Relaxed structures from a DFT study of C on Si's site at the Frank partial of interstitial type in Si (Fd-3m)

They can include metastable forms and reference structures, such as a clean host or a free molecule. Learned potentials proposed many of the starting structures, and made any amorphous part.

The defect in the dipole's cell (CSi623, charge +2), relaxed in r2SCAN:
624
Lattice="20.0514 -20.3168 -0.0005 20.2121 20.3168 -0.0013 0 0 15.3992" pbc="T T T"
Si 25.367 -12.379 0.026
Si 18.649 -9.765 0.021
Si 14.12 -9.172 0.005
Si 20.898 -9.009 0.042
Si 14.14 -6.779 0.044
Si 32.296 -3.818 0.006
Si 32.733 -1.527 0.019
Si 25.565 6.786 0.041
Si 18.8 9.026 0.039
Si 25.583 9.179 0.002
Si 21.05 9.772 0.016
Si 14.339 12.4 0.016
Si 16.61 12.99 0.003
Si 25.383 -10.032 0.062
Si 27.671 -9.499 0.104
Si 27.672 -7.111 0.119
Si 20.926 -6.657 0.081
Si 29.942 -6.524 0.128
Si 23.206 -5.965 0.101
Si 16.373 -5.901 0.069
Si 23.251 -3.588 0.14
Si 16.387 -3.52 0.119
Si 11.805 -2.82 0.121
Si 18.665 -2.737 0.129
Si 21.041 2.753 0.128
Si 27.904 2.826 0.12
Si 23.319 3.533 0.117
Si 16.457 3.606 0.141
Si 23.331 5.913 0.066
Si 16.499 5.983 0.1
Si 9.779 6.566 0.134
Si 18.778 6.673 0.079
Si 12.047 7.147 0.121
Si 12.04 9.533 0.103
Si 14.329 10.056 0.056
Si 29.973 -4.117 0.176
Si 25.538 -2.877 0.165
Si 18.717 -0.364 0.192
Si 20.993 0.38 0.191
Si 14.171 2.896 0.169
Si 9.765 4.165 0.181
Si 25.543 -0.457 0.274
Si 14.182 0.474 0.28
Si 11.921 -0.297 0.426
Si 27.812 0.31 0.426
Si 8.3 -1.346 1.47
Si 31.439 1.355 1.477
Si 6.012 -1.136 1.595
C 33.721 -1.063 1.649
Si 33.69 0.851 1.609
Si 35.493 -1.782 1.714
Si 5.964 1.129 1.664
Si 3.855 1.964 1.739
Si 37.82 1.973 1.728
Si 22.084 18.347 1.728
Si 19.937 19.162 1.743
Si 19.756 -19.144 1.751
Si 17.571 -16.004 1.836
Si 6.387 -4.772 1.839
Si 8.507 -3.643 1.839
Si 31.216 3.647 1.837
Si 33.312 4.783 1.837
Si 19.937 15.215 1.849
Si 22.133 16.006 1.832
Si 24.123 -16.051 1.873
Si 19.764 -15.202 1.855
Si 13.087 -13.208 1.87
Si 26.447 -13.24 1.95
Si 19.758 -12.871 1.899
Si 15.268 -12.237 1.888
Si 21.993 -12.137 1.922
Si 15.278 -9.879 1.927
Si 10.813 -9.585 1.892
Si 17.504 -9.02 1.948
Si 10.863 -7.203 1.889
Si 33.339 -4.771 1.887
Si 35.584 -4.132 1.852
Si 6.37 4.747 1.904
Si 28.842 7.205 1.887
Si 22.197 9.031 1.945
Si 28.891 9.586 1.892
Si 24.425 9.887 1.924
Si 17.705 12.165 1.917
Si 24.433 12.244 1.885
Si 19.944 12.884 1.894
Si 13.26 13.231 1.945
Si 26.617 13.218 1.865
Si 28.745 -10.427 2.032
Si 22.015 -9.802 1.963
Si 24.292 -9.171 1.988
Si 31.003 -7.478 2.039
Si 24.316 -6.808 2.023
Si 17.524 -6.657 1.99
Si 26.598 -6.184 2.046
Si 12.983 -6.038 1.972
Si 19.785 -5.88 2.008
Si 12.973 -3.6 2.037
Si 19.819 -3.515 2.05
Si 24.473 2.751 2.048
Si 19.888 3.531 2.049
Si 26.732 3.609 2.033
Si 19.918 5.896 2.007
Si 26.72 6.045 1.97
Si 13.112 6.212 2.049
Si 22.181 6.669 1.987
Si 15.394 6.829 2.022
Si 8.702 7.506 2.043
Si 15.414 9.194 1.985
Si 17.688 9.826 1.96
Si 10.961 10.455 2.031
Si 26.634 -3.78 2.08
Si 28.912 -3.125 2.128
Si 22.107 -2.783 2.067
Si 15.233 -2.738 2.051
Si 22.137 -0.407 2.122
Si 17.577 0.423 2.124
Si 17.6 2.8 2.069
Si 10.797 3.157 2.14
Si 13.078 3.803 2.085
Si 15.31 -0.341 2.178
Si 24.406 0.356 2.17
Si 28.847 -0.696 2.429
Si 10.884 0.716 2.424
Si 32.722 -1.508 3.269
Si 8.832 -0.077 3.333
Si 30.924 0.048 3.311
Si 5.033 -1.926 3.544
Si 34.646 1.859 3.502
Si 2.876 -1.157 3.643
Si 36.753 -1.142 3.593
Si 7.167 1.596 3.582
Si 18.859 18.354 3.63
Si 20.768 -18.337 3.679
Si 2.854 1.159 3.665
Si 36.819 1.168 3.651
Si 34.505 4.163 3.727
Si 20.838 -15.994 3.776
Si 16.456 -15.256 3.76
Si 23.057 -15.251 3.801
Si 16.426 -12.928 3.808
Si 23.086 -12.936 3.844
Si 18.64 -12.108 3.827
Si 11.96 -10.241 3.82
Si 9.714 -6.549 3.804
Si 5.186 -4.218 3.754
Si 9.734 -4.156 3.788
Si 32.306 -3.78 3.75
Si 7.449 3.886 3.825
Si 29.975 4.152 3.781
Si 29.992 6.545 3.8
Si 32.125 7.708 3.797
Si 27.744 10.244 3.817
Si 21.054 12.112 3.823
Si 27.79 12.61 3.796
Si 23.267 12.92 3.806
Si 16.61 12.993 3.822
Si 23.228 15.242 3.763
Si 16.622 15.32 3.763
Si 18.853 16.014 3.76
Si 25.369 -12.376 3.875
Si 25.386 -10.028 3.911
Si 18.649 -9.764 3.869
Si 14.12 -9.172 3.855
Si 20.898 -9.009 3.89
Si 14.14 -6.779 3.894
Si 20.926 -6.656 3.93
Si 23.206 -5.965 3.95
Si 16.373 -5.901 3.918
Si 23.331 5.913 3.916
Si 18.778 6.673 3.929
Si 25.565 6.786 3.892
Si 18.801 9.025 3.887
Si 25.583 9.179 3.852
Si 21.05 9.772 3.866
Si 14.329 10.054 3.911
Si 14.341 12.398 3.872
Si 27.675 -9.492 3.952
Si 27.679 -7.101 3.967
Si 29.952 -6.507 3.978
Si 29.985 -4.092 4.012
Si 23.25 -3.588 3.989
Si 16.387 -3.52 3.969
Si 25.538 -2.877 4.014
Si 11.805 -2.82 3.971
Si 18.665 -2.737 3.979
Si 18.718 -0.365 4.041
Si 20.995 0.38 4.04
Si 21.041 2.753 3.978
Si 27.9 2.829 3.967
Si 14.171 2.896 4.019
Si 23.319 3.533 3.967
Si 16.458 3.606 3.991
Si 9.765 4.165 4.03
Si 16.499 5.982 3.951
Si 9.779 6.567 3.983
Si 12.047 7.147 3.97
Si 12.04 9.533 3.952
Si 25.534 -0.456 4.123
Si 14.181 0.474 4.13
Si 11.92 -0.297 4.276
Si 27.794 0.317 4.273
Si 8.302 -1.347 5.321
Si 31.418 1.323 5.312
Si 6.014 -1.136 5.445
Si 33.738 -1.13 5.384
Si 33.702 1.131 5.448
Si 5.965 1.129 5.513
Si 19.75 -19.147 5.597
Si 35.851 -1.931 5.576
Si 3.856 1.963 5.588
Si 37.82 1.983 5.582
Si 22.05 18.352 5.563
Si 19.888 19.156 5.563
Si 24.124 -16.051 5.723
Si 17.562 -15.994 5.683
Si 19.759 -15.199 5.703
Si 13.091 -13.234 5.711
Si 19.757 -12.869 5.748
Si 15.266 -12.242 5.735
Si 10.813 -9.584 5.742
Si 10.862 -7.202 5.74
Si 6.388 -4.772 5.689
Si 33.339 -4.69 5.709
Si 35.64 -4.233 5.713
Si 8.507 -3.644 5.689
Si 31.197 3.624 5.679
Si 33.317 4.749 5.671
Si 28.844 7.202 5.736
Si 28.891 9.584 5.741
Si 24.433 12.244 5.735
Si 19.941 12.888 5.74
Si 26.617 13.218 5.716
Si 19.931 15.22 5.692
Si 22.128 16.011 5.677
Si 26.448 -13.239 5.799
Si 21.993 -12.137 5.771
Si 15.277 -9.883 5.775
Si 22.015 -9.801 5.812
Si 24.292 -9.171 5.837
Si 17.504 -9.021 5.797
Si 17.523 -6.658 5.839
Si 12.983 -6.039 5.822
Si 6.371 4.748 5.753
Si 26.721 6.046 5.821
Si 22.181 6.669 5.838
Si 22.197 9.031 5.795
Si 15.414 9.193 5.837
Si 17.686 9.833 5.803
Si 24.425 9.886 5.774
Si 17.701 12.174 5.753
Si 13.261 13.289 5.78
Si 28.747 -10.423 5.879
Si 31.01 -7.47 5.886
Si 24.315 -6.808 5.871
Si 26.597 -6.186 5.895
Si 19.785 -5.88 5.858
Si 26.637 -3.779 5.927
Si 12.973 -3.601 5.887
Si 19.819 -3.516 5.9
Si 22.107 -2.783 5.917
Si 15.233 -2.738 5.901
Si 17.6 2.8 5.919
Si 24.474 2.752 5.899
Si 19.888 3.531 5.9
Si 26.733 3.609 5.884
Si 13.077 3.803 5.935
Si 19.919 5.896 5.857
Si 13.112 6.212 5.898
Si 15.394 6.829 5.873
Si 8.704 7.508 5.892
Si 10.966 10.461 5.878
Si 28.917 -3.126 5.976
Si 22.135 -0.407 5.973
Si 15.311 -0.341 6.027
Si 17.578 0.423 5.974
Si 24.404 0.356 6.024
Si 10.797 3.156 5.989
Si 28.822 -0.694 6.274
Si 10.882 0.715 6.276
Si 8.829 -0.078 7.185
Si 30.875 0.083 7.187
Si 5.02 -1.925 7.386
Si 32.546 -1.584 7.357
Si 7.164 1.596 7.433
Si 34.663 1.922 7.399
Si 20.767 -18.341 7.525
Si 2.859 -1.158 7.48
Si 36.838 -1.138 7.507
Si 2.853 1.158 7.513
Si 36.82 1.173 7.499
Si 18.922 18.354 7.521
Si 20.833 -15.997 7.623
Si 23.053 -15.255 7.65
Si 16.466 -15.234 7.614
Si 5.183 -4.215 7.602
Si 9.733 -4.156 7.639
Si 32.258 -3.866 7.649
Si 29.975 4.149 7.63
Si 34.511 4.215 7.6
Si 29.995 6.542 7.649
Si 32.131 7.699 7.64
Si 27.79 12.608 7.646
Si 23.225 15.245 7.609
Si 16.648 15.274 7.639
Si 18.866 16.012 7.618
Si 16.432 -12.911 7.659
Si 23.082 -12.939 7.693
Si 25.365 -12.383 7.724
Si 18.645 -12.1 7.677
Si 11.963 -10.249 7.665
Si 18.652 -9.758 7.719
Si 14.121 -9.174 7.703
Si 20.901 -9.006 7.74
Si 14.14 -6.78 7.743
Si 9.714 -6.55 7.655
Si 7.447 3.886 7.675
Si 25.566 6.785 7.743
Si 18.799 9.03 7.733
Si 25.583 9.179 7.703
Si 21.049 9.773 7.715
Si 27.745 10.241 7.667
Si 21.051 12.115 7.67
Si 14.336 12.417 7.71
Si 23.265 12.922 7.654
Si 16.621 12.961 7.686
Si 25.378 -10.036 7.76
Si 27.666 -9.507 7.801
Si 27.66 -7.122 7.817
Si 20.927 -6.654 7.779
Si 29.928 -6.54 7.826
Si 23.207 -5.964 7.8
Si 16.373 -5.902 7.768
Si 23.252 -3.588 7.839
Si 16.388 -3.52 7.819
Si 11.805 -2.821 7.822
Si 18.666 -2.737 7.829
Si 21.042 2.754 7.829
Si 27.899 2.826 7.82
Si 23.32 3.532 7.818
Si 16.457 3.607 7.841
Si 23.332 5.913 7.767
Si 16.499 5.984 7.801
Si 9.779 6.568 7.832
Si 18.777 6.676 7.777
Si 12.047 7.148 7.819
Si 12.04 9.535 7.8
Si 14.326 10.068 7.754
Si 29.942 -4.139 7.868
Si 25.54 -2.878 7.864
Si 18.719 -0.365 7.892
Si 20.996 0.381 7.892
Si 14.171 2.897 7.869
Si 9.764 4.165 7.88
Si 25.529 -0.458 7.979
Si 14.182 0.474 7.98
Si 11.921 -0.298 8.126
Si 27.788 0.312 8.13
Si 8.286 -1.348 9.17
Si 31.394 1.344 9.184
Si 5.995 -1.136 9.295
Si 33.72 -1.129 9.347
Si 33.678 1.135 9.301
Si 35.835 -1.946 9.429
Si 5.961 1.129 9.364
Si 3.851 1.961 9.439
Si 37.827 1.986 9.428
Si 22.085 18.351 9.428
Si 19.938 19.161 9.442
Si 19.759 -19.144 9.45
Si 17.565 -15.991 9.535
Si 6.384 -4.771 9.538
Si 8.504 -3.643 9.539
Si 31.194 3.643 9.539
Si 33.312 4.771 9.537
Si 19.939 15.216 9.548
Si 22.135 16.009 9.531
Si 24.119 -16.053 9.573
Si 19.762 -15.2 9.554
Si 13.087 -13.218 9.569
Si 26.445 -13.242 9.649
Si 19.758 -12.869 9.598
Si 15.267 -12.236 9.588
Si 21.993 -12.138 9.621
Si 15.278 -9.879 9.626
Si 10.817 -9.593 9.592
Si 17.505 -9.019 9.647
Si 10.865 -7.209 9.589
Si 33.332 -4.723 9.585
Si 35.632 -4.248 9.561
Si 6.368 4.746 9.603
Si 28.848 7.197 9.587
Si 22.196 9.033 9.645
Si 28.894 9.579 9.591
Si 24.424 9.888 9.624
Si 17.708 12.158 9.616
Si 24.43 12.247 9.585
Si 19.944 12.885 9.593
Si 26.614 13.218 9.565
Si 13.259 13.265 9.641
Si 28.742 -10.429 9.73
Si 22.014 -9.802 9.663
Si 24.29 -9.174 9.687
Si 31.003 -7.48 9.736
Si 24.312 -6.81 9.722
Si 17.524 -6.657 9.689
Si 26.593 -6.192 9.746
Si 12.984 -6.041 9.671
Si 19.786 -5.879 9.708
Si 12.974 -3.602 9.736
Si 19.82 -3.515 9.75
Si 19.887 3.534 9.749
Si 26.735 3.606 9.737
Si 19.917 5.9 9.707
Si 26.724 6.043 9.671
Si 13.112 6.213 9.748
Si 22.18 6.671 9.687
Si 15.392 6.836 9.721
Si 8.702 7.504 9.742
Si 15.411 9.203 9.685
Si 17.689 9.823 9.659
Si 10.962 10.453 9.729
Si 26.63 -3.784 9.781
Si 28.91 -3.141 9.832
Si 22.109 -2.783 9.768
Si 15.233 -2.739 9.751
Si 22.137 -0.406 9.826
Si 17.578 0.422 9.824
Si 17.601 2.8 9.768
Si 24.475 2.751 9.75
Si 10.797 3.157 9.839
Si 13.077 3.804 9.784
Si 15.31 -0.341 9.877
Si 24.406 0.355 9.881
Si 28.828 -0.707 10.127
Si 10.882 0.715 10.123
Si 8.829 -0.078 11.03
Si 30.878 0.079 11.057
Si 5.02 -1.925 11.249
Si 34.662 1.924 11.245
Si 32.546 -1.582 11.33
Si 36.84 -1.139 11.346
Si 36.819 1.173 11.338
Si 7.165 1.595 11.281
Si 20.766 -18.341 11.382
Si 2.86 -1.158 11.356
Si 2.853 1.158 11.368
Si 18.924 18.354 11.373
Si 20.832 -15.997 11.477
Si 23.052 -15.255 11.502
Si 16.466 -15.233 11.466
Si 16.432 -12.911 11.509
Si 23.081 -12.94 11.544
Si 18.645 -12.1 11.527
Si 11.964 -10.249 11.522
Si 9.714 -6.551 11.502
Si 5.184 -4.216 11.454
Si 9.733 -4.157 11.486
Si 32.258 -3.873 11.516
Si 7.447 3.886 11.524
Si 29.976 4.152 11.492
Si 34.511 4.215 11.456
Si 29.995 6.544 11.506
Si 32.132 7.698 11.503
Si 27.746 10.241 11.515
Si 21.051 12.115 11.525
Si 27.79 12.608 11.494
Si 23.265 12.922 11.507
Si 16.62 12.961 11.539
Si 23.226 15.245 11.465
Si 16.647 15.274 11.489
Si 18.865 16.012 11.468
Si 25.364 -12.384 11.575
Si 25.377 -10.038 11.611
Si 18.652 -9.758 11.57
Si 14.121 -9.174 11.556
Si 20.901 -9.006 11.591
Si 14.14 -6.78 11.594
Si 20.927 -6.654 11.63
Si 16.373 -5.902 11.618
Si 23.331 5.913 11.616
Si 16.498 5.985 11.649
Si 18.777 6.677 11.63
Si 25.566 6.786 11.591
Si 18.799 9.03 11.592
Si 25.583 9.179 11.551
Si 21.049 9.773 11.567
Si 14.326 10.067 11.611
Si 14.335 12.416 11.575
Si 27.665 -9.51 11.653
Si 27.658 -7.125 11.668
Si 29.927 -6.547 11.677
Si 23.207 -5.964 11.651
Si 29.943 -4.149 11.722
Si 23.252 -3.588 11.69
Si 16.388 -3.521 11.669
Si 25.54 -2.879 11.717
Si 11.805 -2.82 11.67
Si 18.666 -2.738 11.679
Si 18.717 -0.365 11.742
Si 20.993 0.381 11.742
Si 21.041 2.754 11.678
Si 27.905 2.822 11.672
Si 14.171 2.897 11.718
Si 23.319 3.533 11.667
Si 16.457 3.607 11.689
Si 9.764 4.164 11.73
Si 9.778 6.567 11.683
Si 12.047 7.147 11.67
Si 12.039 9.533 11.652
Si 25.541 -0.458 11.835
Si 14.181 0.474 11.829
Si 11.92 -0.297 11.974
Si 27.812 0.303 11.991
Si 8.303 -1.347 13.018
Si 6.015 -1.136 13.145
Si 31.412 1.328 13.059
Si 5.965 1.129 13.214
Si 33.7 1.138 13.158
Si 19.749 -19.146 13.304
Si 35.853 -1.933 13.277
Si 33.739 -1.121 13.31
Si 3.856 1.963 13.289
Si 37.818 1.986 13.272
Si 22.05 18.353 13.294
Si 19.889 19.157 13.322
Si 24.123 -16.051 13.423
Si 17.561 -15.993 13.387
Si 19.758 -15.2 13.407
Si 13.092 -13.234 13.427
Si 19.756 -12.869 13.449
Si 15.267 -12.242 13.44
Si 10.813 -9.585 13.441
Si 10.862 -7.203 13.438
Si 6.388 -4.772 13.388
Si 35.638 -4.234 13.408
Si 8.507 -3.644 13.388
Si 31.197 3.629 13.396
Si 33.32 4.748 13.403
Si 28.844 7.202 13.438
Si 28.892 9.583 13.441
Si 24.433 12.244 13.434
Si 19.941 12.888 13.446
Si 26.617 13.217 13.414
Si 19.933 15.219 13.402
Si 22.129 16.011 13.384
Si 26.447 -13.241 13.499
Si 21.992 -12.138 13.472
Si 15.278 -9.882 13.478
Si 22.014 -9.802 13.513
Si 24.291 -9.173 13.538
Si 17.504 -9.021 13.498
Si 17.524 -6.658 13.54
Si 12.983 -6.039 13.521
Si 33.338 -4.698 13.457
Si 6.371 4.747 13.453
Si 26.722 6.044 13.52
Si 22.181 6.67 13.537
Si 22.197 9.032 13.494
Si 15.413 9.194 13.534
Si 17.686 9.833 13.515
Si 24.425 9.887 13.473
Si 17.701 12.174 13.478
Si 13.257 13.284 13.502
Si 28.745 -10.427 13.582
Si 31.006 -7.477 13.589
Si 24.314 -6.81 13.573
Si 26.596 -6.19 13.597
Si 19.785 -5.88 13.558
Si 26.634 -3.783 13.633
Si 12.973 -3.601 13.586
Si 19.819 -3.516 13.6
Si 22.107 -2.783 13.617
Si 15.233 -2.738 13.6
Si 17.6 2.8 13.618
Si 24.475 2.751 13.599
Si 19.887 3.532 13.599
Si 26.735 3.607 13.584
Si 13.078 3.803 13.634
Si 19.918 5.896 13.557
Si 13.112 6.212 13.598
Si 15.394 6.83 13.571
Si 8.703 7.506 13.593
Si 10.964 10.456 13.581
Si 28.917 -3.145 13.685
Si 22.135 -0.407 13.674
Si 15.309 -0.341 13.727
Si 17.576 0.423 13.674
Si 24.403 0.356 13.726
Si 10.797 3.157 13.689
Si 28.876 -0.718 13.995
Si 10.884 0.716 13.973
Si 8.832 -0.077 14.882
Si 30.949 0.042 14.945
Si 5.034 -1.927 15.091
Si 7.166 1.596 15.132
Si 20.768 -18.337 15.228
Si 2.877 -1.157 15.193
Si 36.759 -1.138 15.25
Si 2.854 1.159 15.216
Si 36.819 1.171 15.186
Si 34.638 1.854 15.151
Si 20.838 -15.995 15.324
Si 16.454 -15.259 15.323
Si 5.186 -4.218 15.303
Si 9.734 -4.156 15.337
Si 29.974 4.153 15.34
Si 34.501 4.16 15.33
Si 32.126 7.707 15.346
Si 27.79 12.61 15.345
Si 23.228 15.242 15.312
Si 18.857 16.013 15.324
Si 18.861 18.355 15.264
Si 23.056 -15.253 15.35
Si 16.425 -12.93 15.361
Si 23.085 -12.937 15.394
Si 18.639 -12.109 15.378
Si 11.96 -10.243 15.367
Si 9.714 -6.549 15.353
Si 7.449 3.886 15.375
Si 29.991 6.546 15.356
Si 27.744 10.243 15.366
Si 21.054 12.113 15.373
Si 23.267 12.92 15.355
Si 16.628 15.316 15.361
